Relaxed crystal structures

FeCo3P4 (Pmc21), relaxed in PBE:
{"group": "Pmc2_1", "cell": {"a": 6.538, "b": 5.562, "c": 5.026}, "sites": [["Fe", "2a", 0, 0.9487, 0.002], ["Co", "2b", 0.5, 0.9482, 0.0026], ["Co", "4c", 0.2508, 0.5512, 0.0026], ["P", "2a", 0, 0.3286, 0.1919], ["P", "2b", 0.5, 0.332, 0.1933], ["P", "4c", 0.2472, 0.166, 0.8102]]}
